Relaxed structures from a DFT study of RuCp(CO) adsorbed on Ru(10-11)

They can include metastable forms and reference structures, such as a clean host or a free molecule. Learned potentials proposed many of the starting structures, and made any amorphous part.

A slab (C6H5ORu57), relaxed in rev-vdW-DF2 with the first 28 atoms held:
69
Lattice="9.7555 0 0 -4.8777 9.4871 0 0 0 25" pbc="T T F"
Ru 3.493 0 6
Ru 8.371 1.355 6
Ru 3.493 2.711 6
Ru -1.385 4.066 6
Ru 3.493 5.421 6
Ru -1.385 6.777 6
Ru 3.493 8.132 6
Ru 0.866 0 6.343
Ru 5.743 1.355 6.343
Ru 0.866 2.711 6.343
Ru 5.744 4.066 6.343
Ru 0.866 5.421 6.343
Ru 5.744 6.777 6.343
Ru 0.866 8.132 6.343
Ru 7.241 0 8.058
Ru 2.363 1.355 8.058
Ru 7.241 2.711 8.058
Ru 2.363 4.066 8.058
Ru -2.515 5.421 8.058
Ru 2.363 6.777 8.058
Ru -2.515 8.132 8.058
Ru 4.614 0 8.401
Ru -0.264 1.355 8.401
Ru 4.614 2.711 8.401
Ru -0.264 4.066 8.401
Ru 4.614 5.421 8.401
Ru -0.264 6.777 8.401
Ru 4.614 8.132 8.401
Ru 1.214 0.011 10.148
Ru 6.103 1.366 10.139
Ru 1.234 2.718 10.141
Ru 1.236 5.428 10.139
Ru 6.101 6.781 10.138
Ru 1.211 8.134 10.147
Ru 6.106 4.072 10.172
Ru 8.351 0.004 10.484
Ru 3.475 1.367 10.488
Ru 8.351 2.719 10.488
Ru 3.496 4.069 10.508
Ru -1.406 5.425 10.488
Ru 3.474 6.774 10.489
Ru -1.407 8.138 10.485
Ru 5.005 0 12.143
Ru 0.12 1.361 12.143
Ru 0.172 4.071 12.135
Ru 0.121 6.78 12.145
Ru 5.004 8.145 12.145
Ru 5.006 2.721 12.228
Ru 5.009 5.424 12.224
Ru 7.23 1.324 12.418
Ru -2.528 6.82 12.418
Ru 2.333 8.145 12.416
Ru -2.542 9.484 12.419
Ru 2.339 2.623 12.458
Ru 7.355 4.071 12.483
Ru 2.341 5.522 12.457
C 5.56 4.078 13.845
Ru 3.612 4.075 14.166
O 6.621 4.069 14.528
H 0.875 4.612 15.272
H 1.841 2.102 15.579
C 1.879 4.353 15.6
C 2.392 3.022 15.757
H 2.829 6.363 15.941
C 2.909 5.279 15.957
C 3.743 3.127 16.204
C 4.061 4.521 16.322
H 4.423 2.3 16.389
H 5.029 4.925 16.607

A slab (C6H5ORu57), relaxed in rev-vdW-DF2 with the first 28 atoms held:
69
Lattice="9.7555 0 0 -4.8777 9.4871 0 0 0 25" pbc="T T F"
Ru 3.493 0 6
Ru 8.371 1.355 6
Ru 3.493 2.711 6
Ru -1.385 4.066 6
Ru 3.493 5.421 6
Ru -1.385 6.777 6
Ru 3.493 8.132 6
Ru 0.866 0 6.343
Ru 5.743 1.355 6.343
Ru 0.866 2.711 6.343
Ru 5.744 4.066 6.343
Ru 0.866 5.421 6.343
Ru 5.744 6.777 6.343
Ru 0.866 8.132 6.343
Ru 7.241 0 8.058
Ru 2.363 1.355 8.058
Ru 7.241 2.711 8.058
Ru 2.363 4.066 8.058
Ru -2.515 5.421 8.058
Ru 2.363 6.777 8.058
Ru -2.515 8.132 8.058
Ru 4.614 0 8.401
Ru -0.264 1.355 8.401
Ru 4.614 2.711 8.401
Ru -0.264 4.066 8.401
Ru 4.614 5.421 8.401
Ru -0.264 6.777 8.401
Ru 4.614 8.132 8.401
Ru 1.234 0.021 10.133
Ru 1.234 2.729 10.13
Ru 1.227 5.433 10.133
Ru 6.115 6.771 10.132
Ru 1.22 8.127 10.106
Ru 6.099 1.361 10.159
Ru 6.092 4.075 10.173
Ru 8.349 0.002 10.491
Ru 3.47 1.375 10.476
Ru 8.352 2.695 10.509
Ru 3.473 4.082 10.506
Ru -1.405 5.417 10.48
Ru 3.472 6.769 10.472
Ru -1.409 8.136 10.469
Ru 4.99 0.005 12.126
Ru 0.157 4.081 12.141
Ru 0.139 6.789 12.13
Ru 0.124 1.332 12.197
Ru 5.017 2.704 12.152
Ru 5.022 5.424 12.19
Ru 5.04 8.14 12.185
Ru 2.38 0.016 12.441
Ru 2.33 2.686 12.423
Ru 7.247 4.072 12.431
Ru -2.494 6.777 12.423
Ru 7.231 1.38 12.495
Ru 2.327 5.404 12.516
Ru 2.32 8.143 12.469
C 3.801 7.41 13.631
O 3.825 6.158 14.014
Ru 3.863 9.393 14.183
H 0.067 2.48 15.25
H 7.158 2.067 15.535
C -0.401 1.558 15.584
C 7.942 1.337 15.725
H 1.355 0.206 15.96
C 0.279 0.359 15.963
C 2.872 9.485 16.187
C 4.164 8.88 16.324
H 1.916 9.006 16.378
H 4.356 7.854 16.629

A slab (C6H5ORu57), relaxed in rev-vdW-DF2 with the first 28 atoms held:
69
Lattice="9.7555 0 0 -4.8777 9.4871 0 0 0 25" pbc="T T F"
Ru 3.493 0 6
Ru 8.371 1.355 6
Ru 3.493 2.711 6
Ru -1.385 4.066 6
Ru 3.493 5.421 6
Ru -1.385 6.777 6
Ru 3.493 8.132 6
Ru 0.866 0 6.343
Ru 5.743 1.355 6.343
Ru 0.866 2.711 6.343
Ru 5.744 4.066 6.343
Ru 0.866 5.421 6.343
Ru 5.744 6.777 6.343
Ru 0.866 8.132 6.343
Ru 7.241 0 8.058
Ru 2.363 1.355 8.058
Ru 7.241 2.711 8.058
Ru 2.363 4.066 8.058
Ru -2.515 5.421 8.058
Ru 2.363 6.777 8.058
Ru -2.515 8.132 8.058
Ru 4.614 0 8.401
Ru -0.264 1.355 8.401
Ru 4.614 2.711 8.401
Ru -0.264 4.066 8.401
Ru 4.614 5.421 8.401
Ru -0.264 6.777 8.401
Ru 4.614 8.132 8.401
Ru 1.226 0.01 10.138
Ru 6.112 1.363 10.141
Ru 6.114 4.072 10.139
Ru 1.223 5.426 10.138
Ru 6.088 6.779 10.147
Ru 1.214 8.143 10.148
Ru 1.228 2.717 10.172
Ru 8.353 0.012 10.488
Ru 3.473 1.364 10.487
Ru -1.381 2.714 10.509
Ru 3.472 4.07 10.487
Ru -1.404 5.419 10.489
Ru 3.471 6.783 10.485
Ru -1.405 8.136 10.484
Ru 4.998 0.005 12.142
Ru 5.049 2.715 12.134
Ru 4.999 5.425 12.144
Ru 0.126 6.79 12.145
Ru 5.005 8.132 12.143
Ru 0.129 1.366 12.229
Ru 0.132 4.068 12.226
Ru 2.35 5.465 12.418
Ru -2.545 6.79 12.416
Ru 2.335 8.129 12.419
Ru -2.525 9.456 12.418
Ru 7.216 1.268 12.458
Ru 2.478 2.715 12.483
Ru 7.218 4.165 12.457
C 0.684 2.726 13.846
Ru -1.263 2.719 14.168
O 1.749 2.716 14.524
H 5.83 3.531 15.285
H 6.49 0.912 15.487
C 6.794 3.141 15.604
C 7.145 1.752 15.705
C -1.831 3.92 16.005
H -1.78 5.005 16.031
C 8.495 1.675 16.165
H 9.066 0.764 16.321
C -0.782 3.014 16.344
H 0.224 3.289 16.65

A slab (C6H5ORu57), relaxed in rev-vdW-DF2 with the first 28 atoms held:
69
Lattice="9.7555 0 0 -4.8777 9.4871 0 0 0 25" pbc="T T F"
Ru 3.493 0 6
Ru 8.371 1.355 6
Ru 3.493 2.711 6
Ru -1.385 4.066 6
Ru 3.493 5.421 6
Ru -1.385 6.777 6
Ru 3.493 8.132 6
Ru 0.866 0 6.343
Ru 5.743 1.355 6.343
Ru 0.866 2.711 6.343
Ru 5.744 4.066 6.343
Ru 0.866 5.421 6.343
Ru 5.744 6.777 6.343
Ru 0.866 8.132 6.343
Ru 7.241 0 8.058
Ru 2.363 1.355 8.058
Ru 7.241 2.711 8.058
Ru 2.363 4.066 8.058
Ru -2.515 5.421 8.058
Ru 2.363 6.777 8.058
Ru -2.515 8.132 8.058
Ru 4.614 0 8.401
Ru -0.264 1.355 8.401
Ru 4.614 2.711 8.401
Ru -0.264 4.066 8.401
Ru 4.614 5.421 8.401
Ru -0.264 6.777 8.401
Ru 4.614 8.132 8.401
Ru 6.098 1.351 10.105
Ru 1.234 2.731 10.133
Ru 1.233 5.439 10.13
Ru 1.227 8.143 10.133
Ru -3.641 9.482 10.132
Ru 6.1 4.072 10.159
Ru 6.092 6.785 10.173
Ru 3.469 1.36 10.469
Ru 8.349 2.713 10.491
Ru 3.47 4.085 10.476
Ru -1.403 5.405 10.509
Ru 3.473 6.793 10.505
Ru -1.405 8.128 10.479
Ru 3.471 9.48 10.472
Ru 5.017 0.013 12.13
Ru 4.99 2.716 12.126
Ru 0.157 6.792 12.141
Ru 0.161 1.364 12.187
Ru 0.125 4.042 12.199
Ru 5.017 5.415 12.152
Ru 5.022 8.134 12.19
Ru 2.383 0.001 12.423
Ru 2.381 2.727 12.441
Ru 2.33 5.396 12.423
Ru -2.509 6.783 12.431
Ru 7.197 1.366 12.468
Ru 7.233 4.092 12.495
Ru 2.326 8.114 12.516
C 8.676 0.633 13.632
O 3.823 8.868 14.014
Ru -1.018 2.617 14.184
H 0.311 5.059 15.287
H -2.392 4.955 15.469
C -0.273 4.198 15.603
C -1.706 4.141 15.69
H 1.298 2.651 16.042
C 0.248 2.93 16.008
C 7.685 2.836 16.15
C -0.864 2.087 16.335
H 6.673 2.474 16.308
H 8.953 1.048 16.65

A slab (C6H5ORu57), relaxed in rev-vdW-DF2 with the first 28 atoms held:
69
Lattice="9.7555 0 0 -4.8777 9.4871 0 0 0 25" pbc="T T F"
Ru 3.493 0 6
Ru 8.371 1.355 6
Ru 3.493 2.711 6
Ru -1.385 4.066 6
Ru 3.493 5.421 6
Ru -1.385 6.777 6
Ru 3.493 8.132 6
Ru 0.866 0 6.343
Ru 5.743 1.355 6.343
Ru 0.866 2.711 6.343
Ru 5.744 4.066 6.343
Ru 0.866 5.421 6.343
Ru 5.744 6.777 6.343
Ru 0.866 8.132 6.343
Ru 7.241 0 8.058
Ru 2.363 1.355 8.058
Ru 7.241 2.711 8.058
Ru 2.363 4.066 8.058
Ru -2.515 5.421 8.058
Ru 2.363 6.777 8.058
Ru -2.515 8.132 8.058
Ru 4.614 0 8.401
Ru -0.264 1.355 8.401
Ru 4.614 2.711 8.401
Ru -0.264 4.066 8.401
Ru 4.614 5.421 8.401
Ru -0.264 6.777 8.401
Ru 4.614 8.132 8.401
Ru 6.114 1.363 10.139
Ru 1.223 2.715 10.138
Ru 6.089 4.069 10.147
Ru 1.214 5.433 10.148
Ru 6.103 6.787 10.138
Ru 1.234 8.14 10.141
Ru 1.228 0.006 10.172
Ru 8.374 0.005 10.509
Ru 3.472 1.36 10.488
Ru 8.352 2.709 10.489
Ru 3.471 4.072 10.485
Ru -1.404 5.425 10.484
Ru 3.474 6.79 10.488
Ru -1.405 8.141 10.487
Ru 5.049 0.007 12.134
Ru 4.999 2.714 12.144
Ru 0.127 4.079 12.145
Ru 5.004 5.421 12.143
Ru 0.12 6.782 12.143
Ru 0.129 1.357 12.227
Ru 5.009 8.142 12.227
Ru 2.349 2.753 12.418
Ru 7.21 4.08 12.416
Ru 2.336 5.418 12.419
Ru -2.524 6.744 12.418
Ru 2.478 0.007 12.483
Ru 7.218 1.454 12.457
Ru 2.339 8.045 12.457
C -4.194 9.483 13.846
Ru 8.492 0.001 14.167
O 1.748 0.002 14.525
H 0.936 8.724 15.281
H 6.53 1.839 15.503
C 1.908 9.091 15.602
C 7.166 0.983 15.714
H 3.049 7.198 16.015
C 3.021 8.284 15.996
C 8.518 1.027 16.171
H -0.645 1.924 16.332
C 4.091 9.164 16.34
H 5.091 8.866 16.643
